Relaxed structures from a DFT study of SiH2(NEt2)2 adsorbed on hydroxylated anatase TiO2(001), with 4.7 terminal OH per nm²

They can include metastable forms and reference structures, such as a clean host or a free molecule. Learned potentials proposed many of the starting structures, and made any amorphous part.

A slab (C8H46N2O156SiTi72), relaxed in r2SCAN+rVV10 with the first 126 atoms held:
285
Lattice="16.0162 0 0 0 16.0162 0 0 0 36" pbc="T T F"
H 9.958 5.551 5
H 1.95 13.559 5
H 14.754 0.463 5.51
H 6.746 8.471 5.51
H 10.25 1.409 5.616
H 2.242 9.417 5.616
O 10.219 4.954 5.709
H 6.497 6.484 5.725
O 2.211 12.962 5.709
H 14.505 14.492 5.725
H 12.298 1.502 5.768
O 13.131 2.053 5.821
H 9.249 3.735 5.76
O 5.84 5.739 5.788
O 7.384 7.803 5.818
H 4.29 9.51 5.768
O 5.123 10.061 5.821
H 1.241 11.743 5.76
O 13.848 13.747 5.788
O 15.392 15.811 5.818
O 10.915 0.749 5.883
O 8.667 2.93 5.881
O 2.907 8.757 5.883
O 0.658 10.938 5.881
O 6.492 1.167 6.598
O 1.571 1.506 6.622
O 3.839 3.863 6.621
O 14.852 4.218 6.598
O 1.2 6.479 6.627
O 14.5 9.176 6.598
O 9.579 9.515 6.622
O 11.848 11.871 6.621
O 6.844 12.226 6.598
O 9.208 14.487 6.627
O 12.167 6.858 6.658
O 4.159 14.866 6.658
Ti 13.693 2.987 7.22
Ti 5.073 5.052 7.205
Ti 11.011 5.653 7.233
Ti 5.685 10.995 7.22
Ti 13.081 13.06 7.205
Ti 3.003 13.661 7.233
Ti 0.365 0.361 7.269
Ti 7.715 2.343 7.252
Ti 2.356 7.69 7.28
Ti 8.373 8.369 7.269
Ti 15.723 10.351 7.252
Ti 10.364 15.698 7.28
Ti 5.368 0.027 7.417
Ti 2.706 2.705 7.414
Ti 0.011 5.345 7.405
Ti 13.376 8.035 7.417
Ti 10.714 10.713 7.414
Ti 8.019 13.353 7.405
O 12.133 4.129 7.643
O 9.47 6.822 7.65
O 4.125 12.137 7.643
O 1.462 14.83 7.65
O 6.531 3.824 7.693
O 3.888 6.589 7.657
O 14.539 11.832 7.693
O 11.896 14.597 7.657
O 9.057 1.023 7.778
O 4.028 1.355 7.785
O 14.994 1.624 7.752
O 1.326 3.99 7.78
O 14.694 6.686 7.775
O 1.049 9.031 7.778
O 12.036 9.363 7.785
O 6.986 9.632 7.752
O 9.335 11.998 7.78
O 6.686 14.694 7.775
O 0.06 0.046 9.237
O 10.711 0.019 9.233
O 8.052 2.701 9.218
O 13.377 2.707 9.204
O 5.367 5.364 9.187
O 10.733 5.395 9.197
O 2.703 8.027 9.233
O 8.069 8.054 9.237
O 0.044 10.709 9.218
O 5.369 10.715 9.204
O 2.725 13.403 9.197
O 13.375 13.373 9.187
O 5.392 0.047 9.333
O 2.711 2.708 9.337
O 0.035 5.372 9.328
O 13.4 8.055 9.333
O 10.719 10.716 9.337
O 8.043 13.38 9.328
Ti 6.707 4.029 9.633
Ti 12.032 4.013 9.639
Ti 4.057 6.707 9.639
Ti 9.362 6.693 9.65
Ti 4.024 12.021 9.639
Ti 14.715 12.037 9.633
Ti 1.354 14.701 9.65
Ti 12.065 14.715 9.639
Ti 4.034 1.363 9.728
Ti 9.363 1.35 9.663
Ti 14.718 1.375 9.658
Ti 1.37 4.038 9.727
Ti 14.708 6.693 9.728
Ti 1.355 9.358 9.663
Ti 6.71 9.383 9.658
Ti 12.042 9.371 9.728
Ti 9.378 12.046 9.727
Ti 6.7 14.701 9.728
O 2.705 0.021 10.096
O 8.034 0.018 10.125
O 13.389 0.027 10.058
O 0.03 2.708 10.119
O 5.373 2.7 10.103
O 10.705 2.7 10.059
O 2.707 5.369 10.093
O 8.041 5.367 10.06
O 13.372 5.361 10.093
O 0.026 8.026 10.125
O 5.381 8.035 10.058
O 10.713 8.029 10.096
O 2.697 10.708 10.059
O 8.038 10.716 10.119
O 13.381 10.708 10.103
O 0.033 13.375 10.06
O 5.364 13.369 10.093
O 10.715 13.377 10.093
O 12.051 4.012 11.621
O 9.381 6.681 11.637
O 4.058 12.005 11.615
O 1.363 14.692 11.638
O 4.052 1.345 11.697
O 9.375 1.375 11.694
O 14.692 1.36 11.661
O 1.359 4.043 11.697
O 6.695 4.058 11.686
O 4.072 6.681 11.671
O 14.708 6.696 11.703
O 1.38 9.368 11.7
O 6.671 9.386 11.665
O 12.046 9.371 11.697
O 9.368 12.043 11.674
O 14.722 12.043 11.683
O 6.694 14.711 11.707
O 12.055 14.713 11.676
Ti 2.697 0.001 12.004
Ti 0.005 2.693 12.018
Ti 13.366 5.357 12.015
Ti 10.709 8.027 12.014
Ti 8.033 10.705 12.025
Ti 5.369 13.349 12.012
Ti 8.064 0.043 12.099
Ti 13.372 0.014 12.083
Ti 5.395 2.702 12.085
Ti 10.746 2.676 12.065
Ti 8.071 5.333 12.053
Ti 2.696 5.391 12.076
Ti 0.029 8.068 12.108
Ti 5.341 8.053 12.057
Ti 2.712 10.709 12.066
Ti 13.39 10.729 12.115
Ti 0.03 13.354 12.07
Ti 10.719 13.379 12.082
O 1.341 1.334 12.397
O 14.69 4.013 12.433
O 12.041 6.692 12.426
O 9.374 9.371 12.42
O 6.706 12.038 12.44
O 4.011 14.668 12.412
O 3.99 3.986 12.51
O 9.412 4.06 12.486
O 1.354 6.685 12.545
O 6.796 6.799 12.509
O 1.397 12.059 12.5
O 12.049 12.062 12.546
O 9.36 14.726 12.544
O 14.75 14.73 12.54
O 6.697 1.357 12.581
O 12.063 1.353 12.554
O 4.055 9.35 12.566
O 14.715 9.37 12.584
O 2.706 0.029 13.976
O 0.025 2.676 13.993
O 10.924 2.925 14.014
O 13.347 5.332 13.996
O 10.669 7.997 13.982
O 8.029 10.69 14
O 2.964 10.977 13.995
O 10.388 13.087 13.992
O 5.325 13.33 13.994
O 13.47 0.086 14.121
O 5.257 2.635 14.1
O 2.606 5.245 14.085
O 8.125 5.418 14.077
O 15.945 7.901 14.127
O 13.2 10.572 14.084
O 0.163 13.458 14.086
O 5.391 8.011 14.171
O 7.96 15.959 14.16
Ti 1.333 1.328 14.272
Ti 14.685 4.013 14.332
Ti 12.042 6.701 14.33
Ti 9.363 9.354 14.316
Ti 6.686 12.012 14.344
Ti 4.04 14.697 14.304
Ti 3.701 3.707 14.415
Ti 9.709 4.341 14.428
Ti 6.964 7.004 14.371
Ti 1.705 12.372 14.45
Ti 6.42 1.065 14.52
Ti 12.331 1.653 14.529
Ti 1.031 6.406 14.482
Ti 4.301 9.674 14.53
Ti 11.686 11.719 14.505
Ti 9.04 14.369 14.483
Ti 14.987 14.992 14.477
Ti 14.389 9.09 14.555
O 2.553 2.516 15.039
O 8.125 8.143 15.034
O 0.193 0.145 15.066
O 13.56 2.825 15.137
O 15.897 5.176 15.077
O 10.838 5.536 15.106
O 13.192 7.856 15.119
O 10.517 10.478 15.128
O 5.555 10.805 15.136
O 7.809 13.223 15.121
O 2.844 13.59 15.122
O 5.207 15.899 15.083
O 9.002 3.409 15.901
H 7.053 5.096 15.925
O 6.386 5.802 15.945
O 1.126 11.394 15.913
O 12.217 12.665 15.921
O 10.087 14.895 15.916
H 10.872 0.249 15.997
O 11.429 1.078 15.95
H 5.496 5.328 16.039
O 1.92 7.039 16.003
H 2.732 8.389 16.01
O 3.357 9.168 15.962
O 15.077 9.825 16.002
H 15.822 10.481 16.032
H 13.023 13.252 15.986
O 14.345 14.103 15.984
O 6.941 1.867 16.087
H 7.719 2.494 16.05
H 10.759 14.222 16.135
H 9.675 2.797 16.243
O 4.299 4.392 16.159
H 1.795 10.739 16.181
H 2.579 6.415 16.335
H 14.969 13.482 16.379
H 3.517 1.121 16.954
H 5.582 2.303 17.101
H 4.55 7.268 17.3
H 2.424 3.284 17.603
Si 3.778 3.85 17.593
H 4.853 0.275 17.704
C 4.128 1.074 17.857
N 4.902 2.371 17.9
H 7.282 1.109 18.416
H 5.884 5.519 18.443
C 4.724 7.315 18.375
H 5.575 7.98 18.536
N 3.885 5.003 18.817
H 3.848 7.777 18.833
H 2.708 15.935 18.941
H 6.37 3.411 18.956
C 5.01 5.937 18.95
C 3.279 0.836 19.086
C 5.784 2.504 19.112
C 6.707 1.319 19.318
H 2.564 1.643 19.254
H 1.886 4.756 19.378
H 6.167 0.417 19.606
C 2.803 5.185 19.789
H 2.61 6.257 19.898
H 3.88 0.711 19.987
H 5.143 2.682 19.976
H 5.284 6.012 20.009
H 7.403 1.556 20.123
H 3.168 3.478 21.075
C 3.094 4.565 21.15
H 4.028 4.942 21.57
H 2.294 4.799 21.855

A slab (C8H46N2O156SiTi72), relaxed in r2SCAN+rVV10 with the first 126 atoms held:
285
Lattice="16.0162 0 0 0 16.0162 0 0 0 36" pbc="T T F"
H 9.958 5.551 5
H 1.95 13.559 5
H 14.754 0.463 5.51
H 6.746 8.471 5.51
H 10.25 1.409 5.616
H 2.242 9.417 5.616
O 10.219 4.954 5.709
H 6.497 6.484 5.725
O 2.211 12.962 5.709
H 14.505 14.492 5.725
H 12.298 1.502 5.768
O 13.131 2.053 5.821
H 9.249 3.735 5.76
O 5.84 5.739 5.788
O 7.384 7.803 5.818
H 4.29 9.51 5.768
O 5.123 10.061 5.821
H 1.241 11.743 5.76
O 13.848 13.747 5.788
O 15.392 15.811 5.818
O 10.915 0.749 5.883
O 8.667 2.93 5.881
O 2.907 8.757 5.883
O 0.658 10.938 5.881
O 6.492 1.167 6.598
O 1.571 1.506 6.622
O 3.839 3.863 6.621
O 14.852 4.218 6.598
O 1.2 6.479 6.627
O 14.5 9.176 6.598
O 9.579 9.515 6.622
O 11.848 11.871 6.621
O 6.844 12.226 6.598
O 9.208 14.487 6.627
O 12.167 6.858 6.658
O 4.159 14.866 6.658
Ti 13.693 2.987 7.22
Ti 5.073 5.052 7.205
Ti 11.011 5.653 7.233
Ti 5.685 10.995 7.22
Ti 13.081 13.06 7.205
Ti 3.003 13.661 7.233
Ti 0.365 0.361 7.269
Ti 7.715 2.343 7.252
Ti 2.356 7.69 7.28
Ti 8.373 8.369 7.269
Ti 15.723 10.351 7.252
Ti 10.364 15.698 7.28
Ti 5.368 0.027 7.417
Ti 2.706 2.705 7.414
Ti 0.011 5.345 7.405
Ti 13.376 8.035 7.417
Ti 10.714 10.713 7.414
Ti 8.019 13.353 7.405
O 12.133 4.129 7.643
O 9.47 6.822 7.65
O 4.125 12.137 7.643
O 1.462 14.83 7.65
O 6.531 3.824 7.693
O 3.888 6.589 7.657
O 14.539 11.832 7.693
O 11.896 14.597 7.657
O 9.057 1.023 7.778
O 4.028 1.355 7.785
O 14.994 1.624 7.752
O 1.326 3.99 7.78
O 14.694 6.686 7.775
O 1.049 9.031 7.778
O 12.036 9.363 7.785
O 6.986 9.632 7.752
O 9.335 11.998 7.78
O 6.686 14.694 7.775
O 0.06 0.046 9.237
O 10.711 0.019 9.233
O 8.052 2.701 9.218
O 13.377 2.707 9.204
O 5.367 5.364 9.187
O 10.733 5.395 9.197
O 2.703 8.027 9.233
O 8.069 8.054 9.237
O 0.044 10.709 9.218
O 5.369 10.715 9.204
O 2.725 13.403 9.197
O 13.375 13.373 9.187
O 5.392 0.047 9.333
O 2.711 2.708 9.337
O 0.035 5.372 9.328
O 13.4 8.055 9.333
O 10.719 10.716 9.337
O 8.043 13.38 9.328
Ti 6.707 4.029 9.633
Ti 12.032 4.013 9.639
Ti 4.057 6.707 9.639
Ti 9.362 6.693 9.65
Ti 4.024 12.021 9.639
Ti 14.715 12.037 9.633
Ti 1.354 14.701 9.65
Ti 12.065 14.715 9.639
Ti 4.034 1.363 9.728
Ti 9.363 1.35 9.663
Ti 14.718 1.375 9.658
Ti 1.37 4.038 9.727
Ti 14.708 6.693 9.728
Ti 1.355 9.358 9.663
Ti 6.71 9.383 9.658
Ti 12.042 9.371 9.728
Ti 9.378 12.046 9.727
Ti 6.7 14.701 9.728
O 2.705 0.021 10.096
O 8.034 0.018 10.125
O 13.389 0.027 10.058
O 0.03 2.708 10.119
O 5.373 2.7 10.103
O 10.705 2.7 10.059
O 2.707 5.369 10.093
O 8.041 5.367 10.06
O 13.372 5.361 10.093
O 0.026 8.026 10.125
O 5.381 8.035 10.058
O 10.713 8.029 10.096
O 2.697 10.708 10.059
O 8.038 10.716 10.119
O 13.381 10.708 10.103
O 0.033 13.375 10.06
O 5.364 13.369 10.093
O 10.715 13.377 10.093
O 12.047 4.029 11.593
O 9.365 6.695 11.636
O 4.052 12.022 11.598
O 1.347 14.706 11.638
O 4.032 1.365 11.69
O 9.368 1.38 11.693
O 14.707 1.351 11.653
O 1.365 4.025 11.67
O 6.706 4.042 11.681
O 4.06 6.691 11.672
O 14.713 6.688 11.7
O 1.374 9.377 11.694
O 6.698 9.362 11.658
O 12.053 9.364 11.687
O 9.374 12.037 11.67
O 14.733 12.029 11.681
O 6.696 14.707 11.7
O 12.05 14.715 11.674
Ti 2.678 0.019 12.033
Ti 0.022 2.675 12.046
Ti 13.377 5.35 12.032
Ti 10.705 8.019 12.028
Ti 8.031 10.694 12.038
Ti 5.362 13.366 12.03
Ti 13.386 0.006 12.114
Ti 8.055 0.06 12.126
Ti 5.38 2.711 12.131
Ti 10.73 2.706 12.065
Ti 8.03 5.35 12.092
Ti 2.71 5.361 12.097
Ti 5.358 8.023 12.099
Ti 0.053 8.06 12.125
Ti 2.717 10.717 12.072
Ti 13.402 10.718 12.126
Ti 0.004 13.378 12.11
Ti 10.724 13.38 12.094
O 1.349 1.346 12.44
O 14.69 4.004 12.443
O 12.032 6.681 12.425
O 9.385 9.376 12.426
O 6.696 12.025 12.434
O 4.019 14.69 12.419
O 12.031 1.362 12.514
O 4.046 4.042 12.549
O 9.379 4.053 12.504
O 1.37 6.704 12.533
O 6.741 6.729 12.55
O 4.046 9.351 12.534
O 1.393 12.055 12.502
O 12.065 12.054 12.541
O 9.363 14.709 12.529
O 14.703 14.691 12.55
O 6.704 1.358 12.584
O 14.718 9.356 12.578
O 11.064 3.082 13.936
O 3.044 11.036 13.949
O 2.696 0.017 13.977
O 0.027 2.689 13.999
O 2.387 5.064 13.99
O 13.336 5.325 13.984
O 10.713 8.036 13.974
O 8.046 10.7 13.993
O 10.421 13.097 13.99
O 5.33 13.33 13.979
O 13.521 0.214 14.063
O 5.188 2.544 14.082
O 8.178 5.475 14.093
O 15.959 7.901 14.12
O 5.47 8.124 14.107
O 13.214 10.554 14.077
O 0.2 13.483 14.088
O 7.958 15.921 14.125
Ti 12.05 6.7 14.347
Ti 9.393 9.38 14.34
Ti 4.039 14.712 14.339
Ti 1.35 1.343 14.38
Ti 14.695 4.008 14.367
Ti 6.688 12.022 14.35
Ti 1.721 12.369 14.445
Ti 12.351 1.708 14.466
Ti 3.682 3.7 14.526
Ti 9.73 4.371 14.454
Ti 1.034 6.358 14.484
Ti 7.008 7.013 14.502
Ti 4.338 9.691 14.5
Ti 11.726 11.736 14.511
Ti 9.043 14.375 14.477
Ti 6.395 1.069 14.567
Ti 14.406 9.068 14.56
Ti 15.002 15.012 14.588
O 15.831 5.209 15.136
O 13.214 7.846 15.137
O 8.209 8.174 15.092
O 7.83 13.22 15.118
O 2.858 13.571 15.142
O 5.208 15.847 15.133
O 0.23 0.195 15.215
O 2.518 2.481 15.182
O 13.568 2.846 15.194
O 10.845 5.593 15.156
O 10.546 10.511 15.153
O 5.574 10.831 15.157
O 11.262 1.149 15.768
O 9.201 3.268 15.828
O 1.216 11.249 15.834
H 10.803 0.257 15.858
O 4.251 4.654 15.914
O 2.104 6.903 15.891
H 2.819 8.292 15.939
O 3.309 9.165 15.864
O 12.333 12.69 15.884
H 13.127 13.336 15.9
O 10.122 14.898 15.9
O 7.066 1.815 16.014
H 7.832 2.448 16.032
H 9.852 2.551 15.98
H 5.055 5.242 15.99
O 6.304 6.199 16.018
O 15.095 9.805 16.013
H 15.894 10.398 15.984
H 1.889 10.554 15.999
O 14.267 14.299 15.952
H 2.777 6.239 16.128
H 10.816 14.236 16.081
H 6.928 5.832 16.654
H 1.114 14.538 16.947
H 15.672 12.06 17.334
H 14.754 14.11 17.501
H 13.021 1.031 17.724
H 1.618 13.017 17.701
H 13.975 11.986 17.758
C 1.381 14.063 17.892
H 12.045 15.615 17.9
C 14.968 12.211 18.148
H 10.649 1.569 18.269
H 2.286 14.548 18.26
C 12.464 0.441 18.457
N 14.972 13.687 18.451
H 15.572 1.428 18.805
H 14.213 2.543 18.901
C 0.277 14.229 18.912
H 15.249 10.291 18.993
C 11.337 1.265 19.057
H 12.464 13.476 19.12
H 0.111 15.289 19.118
C 15.309 11.327 19.326
C 14.871 1.906 19.493
H 11.709 2.172 19.537
N 13.38 15.914 19.469
Si 13.628 14.256 19.581
H 0.307 11.495 19.693
H 10.784 0.686 19.798
H 0.518 13.744 19.859
H 15.436 2.551 20.168
H 14.614 11.451 20.159
C 14.084 0.879 20.297
H 13.366 1.398 20.943
H 14.141 13.89 20.918
H 14.757 0.335 20.965

A slab (C8H46N2O156SiTi72), relaxed in r2SCAN+rVV10 with the first 126 atoms held:
285
Lattice="16.0162 0 0 0 16.0162 0 0 0 36" pbc="T T F"
H 9.958 5.551 5
H 1.95 13.559 5
H 14.754 0.463 5.51
H 6.746 8.471 5.51
H 10.25 1.409 5.616
H 2.242 9.417 5.616
O 10.219 4.954 5.709
H 6.497 6.484 5.725
O 2.211 12.962 5.709
H 14.505 14.492 5.725
H 12.298 1.502 5.768
O 13.131 2.053 5.821
H 9.249 3.735 5.76
O 5.84 5.739 5.788
O 7.384 7.803 5.818
H 4.29 9.51 5.768
O 5.123 10.061 5.821
H 1.241 11.743 5.76
O 13.848 13.747 5.788
O 15.392 15.811 5.818
O 10.915 0.749 5.883
O 8.667 2.93 5.881
O 2.907 8.757 5.883
O 0.658 10.938 5.881
O 6.492 1.167 6.598
O 1.571 1.506 6.622
O 3.839 3.863 6.621
O 14.852 4.218 6.598
O 1.2 6.479 6.627
O 14.5 9.176 6.598
O 9.579 9.515 6.622
O 11.848 11.871 6.621
O 6.844 12.226 6.598
O 9.208 14.487 6.627
O 12.167 6.858 6.658
O 4.159 14.866 6.658
Ti 13.693 2.987 7.22
Ti 5.073 5.052 7.205
Ti 11.011 5.653 7.233
Ti 5.685 10.995 7.22
Ti 13.081 13.06 7.205
Ti 3.003 13.661 7.233
Ti 0.365 0.361 7.269
Ti 7.715 2.343 7.252
Ti 2.356 7.69 7.28
Ti 8.373 8.369 7.269
Ti 15.723 10.351 7.252
Ti 10.364 15.698 7.28
Ti 5.368 0.027 7.417
Ti 2.706 2.705 7.414
Ti 0.011 5.345 7.405
Ti 13.376 8.035 7.417
Ti 10.714 10.713 7.414
Ti 8.019 13.353 7.405
O 12.133 4.129 7.643
O 9.47 6.822 7.65
O 4.125 12.137 7.643
O 1.462 14.83 7.65
O 6.531 3.824 7.693
O 3.888 6.589 7.657
O 14.539 11.832 7.693
O 11.896 14.597 7.657
O 9.057 1.023 7.778
O 4.028 1.355 7.785
O 14.994 1.624 7.752
O 1.326 3.99 7.78
O 14.694 6.686 7.775
O 1.049 9.031 7.778
O 12.036 9.363 7.785
O 6.986 9.632 7.752
O 9.335 11.998 7.78
O 6.686 14.694 7.775
O 0.06 0.046 9.237
O 10.711 0.019 9.233
O 8.052 2.701 9.218
O 13.377 2.707 9.204
O 5.367 5.364 9.187
O 10.733 5.395 9.197
O 2.703 8.027 9.233
O 8.069 8.054 9.237
O 0.044 10.709 9.218
O 5.369 10.715 9.204
O 2.725 13.403 9.197
O 13.375 13.373 9.187
O 5.392 0.047 9.333
O 2.711 2.708 9.337
O 0.035 5.372 9.328
O 13.4 8.055 9.333
O 10.719 10.716 9.337
O 8.043 13.38 9.328
Ti 6.707 4.029 9.633
Ti 12.032 4.013 9.639
Ti 4.057 6.707 9.639
Ti 9.362 6.693 9.65
Ti 4.024 12.021 9.639
Ti 14.715 12.037 9.633
Ti 1.354 14.701 9.65
Ti 12.065 14.715 9.639
Ti 4.034 1.363 9.728
Ti 9.363 1.35 9.663
Ti 14.718 1.375 9.658
Ti 1.37 4.038 9.727
Ti 14.708 6.693 9.728
Ti 1.355 9.358 9.663
Ti 6.71 9.383 9.658
Ti 12.042 9.371 9.728
Ti 9.378 12.046 9.727
Ti 6.7 14.701 9.728
O 2.705 0.021 10.096
O 8.034 0.018 10.125
O 13.389 0.027 10.058
O 0.03 2.708 10.119
O 5.373 2.7 10.103
O 10.705 2.7 10.059
O 2.707 5.369 10.093
O 8.041 5.367 10.06
O 13.372 5.361 10.093
O 0.026 8.026 10.125
O 5.381 8.035 10.058
O 10.713 8.029 10.096
O 2.697 10.708 10.059
O 8.038 10.716 10.119
O 13.381 10.708 10.103
O 0.033 13.375 10.06
O 5.364 13.369 10.093
O 10.715 13.377 10.093
O 12.05 4.011 11.623
O 9.382 6.681 11.636
O 4.059 12.003 11.616
O 1.363 14.691 11.638
O 4.053 1.345 11.697
O 9.375 1.374 11.694
O 14.693 1.36 11.661
O 1.359 4.043 11.698
O 6.696 4.057 11.686
O 4.072 6.681 11.671
O 14.709 6.695 11.703
O 1.381 9.367 11.7
O 6.671 9.386 11.665
O 12.046 9.371 11.697
O 9.369 12.042 11.674
O 14.723 12.043 11.683
O 6.695 14.711 11.707
O 12.055 14.713 11.676
Ti 2.697 0.001 12.004
Ti 0.005 2.693 12.018
Ti 13.366 5.357 12.015
Ti 10.709 8.027 12.014
Ti 8.033 10.705 12.025
Ti 5.37 13.348 12.012
Ti 8.065 0.042 12.099
Ti 13.372 0.014 12.084
Ti 5.396 2.702 12.085
Ti 10.745 2.675 12.066
Ti 8.072 5.334 12.052
Ti 2.697 5.39 12.076
Ti 0.029 8.067 12.108
Ti 5.341 8.053 12.057
Ti 2.712 10.708 12.067
Ti 13.39 10.729 12.115
Ti 0.03 13.353 12.07
Ti 10.72 13.379 12.082
O 1.342 1.334 12.397
O 14.691 4.013 12.432
O 12.042 6.693 12.425
O 9.374 9.371 12.421
O 6.707 12.039 12.44
O 4.011 14.668 12.412
O 3.99 3.986 12.511
O 9.413 4.061 12.485
O 1.354 6.684 12.545
O 6.796 6.799 12.508
O 1.399 12.059 12.5
O 12.05 12.062 12.546
O 9.361 14.725 12.544
O 14.751 14.73 12.539
O 6.698 1.357 12.582
O 12.064 1.354 12.555
O 4.056 9.35 12.568
O 14.716 9.37 12.584
O 2.707 0.03 13.976
O 0.025 2.676 13.993
O 10.91 2.913 14.022
O 13.349 5.334 13.995
O 10.668 7.995 13.982
O 8.029 10.689 14
O 2.959 10.97 13.999
O 10.386 13.085 13.991
O 5.325 13.329 13.993
O 13.473 0.087 14.119
O 5.257 2.634 14.1
O 2.609 5.246 14.086
O 8.129 5.423 14.072
O 15.946 7.901 14.128
O 13.201 10.572 14.084
O 0.164 13.458 14.085
O 5.392 8.01 14.171
O 7.96 15.957 14.16
Ti 1.334 1.329 14.271
Ti 14.686 4.013 14.331
Ti 12.043 6.701 14.329
Ti 9.364 9.353 14.316
Ti 6.687 12.012 14.344
Ti 4.04 14.696 14.303
Ti 3.702 3.708 14.416
Ti 9.707 4.342 14.428
Ti 6.965 7.003 14.37
Ti 6.421 1.063 14.521
Ti 12.331 1.652 14.532
Ti 1.032 6.406 14.482
Ti 4.302 9.672 14.533
Ti 11.687 11.719 14.505
Ti 1.704 12.371 14.45
Ti 9.041 14.367 14.483
Ti 14.989 14.992 14.476
Ti 14.39 9.09 14.555
O 2.553 2.518 15.039
O 8.125 8.143 15.035
O 0.195 0.145 15.066
O 13.558 2.827 15.135
O 15.899 5.176 15.077
O 10.842 5.531 15.103
O 13.192 7.856 15.119
O 10.518 10.477 15.128
O 5.555 10.805 15.136
O 7.809 13.222 15.122
O 2.845 13.589 15.121
O 5.207 15.898 15.084
O 8.976 3.44 15.911
H 7.064 5.093 15.928
O 6.395 5.797 15.943
O 1.12 11.402 15.918
O 12.216 12.666 15.92
O 10.088 14.892 15.916
H 10.882 0.244 16.003
O 11.448 1.066 15.959
H 5.505 5.321 16.039
O 1.926 7.035 16.003
H 2.738 8.385 16.015
O 3.368 9.16 15.969
O 15.077 9.825 16.002
H 15.819 10.484 16.033
H 13.023 13.253 15.985
O 14.346 14.101 15.982
O 6.938 1.863 16.088
H 7.704 2.502 16.054
H 10.76 14.218 16.134
O 4.304 4.391 16.161
H 1.789 10.75 16.194
H 9.648 2.849 16.288
H 2.595 6.414 16.319
H 14.971 13.477 16.373
H 3.447 1.139 16.925
H 5.54 2.271 17.086
H 4.603 7.279 17.362
H 2.408 3.328 17.605
Si 3.777 3.854 17.595
H 4.755 0.25 17.674
C 4.053 1.068 17.83
N 4.863 2.342 17.885
H 7.194 0.995 18.383
H 5.926 5.465 18.427
C 4.813 7.293 18.432
H 5.688 7.928 18.584
N 3.923 4.992 18.829
H 6.365 3.325 18.949
H 3.966 7.768 18.928
H 2.597 15.961 18.899
C 5.074 5.893 18.963
C 3.193 0.845 19.054
C 5.75 2.436 19.098
H 2.5 1.669 19.227
C 6.632 1.218 19.29
H 1.921 4.796 19.401
H 6.063 0.334 19.575
C 2.853 5.195 19.811
H 2.692 6.27 19.932
H 3.786 0.696 19.957
H 5.116 2.626 19.964
H 5.372 5.933 20.017
H 7.342 1.425 20.091
H 3.173 3.464 21.076
C 3.136 4.552 21.162
H 4.085 4.893 21.578
H 2.351 4.805 21.877
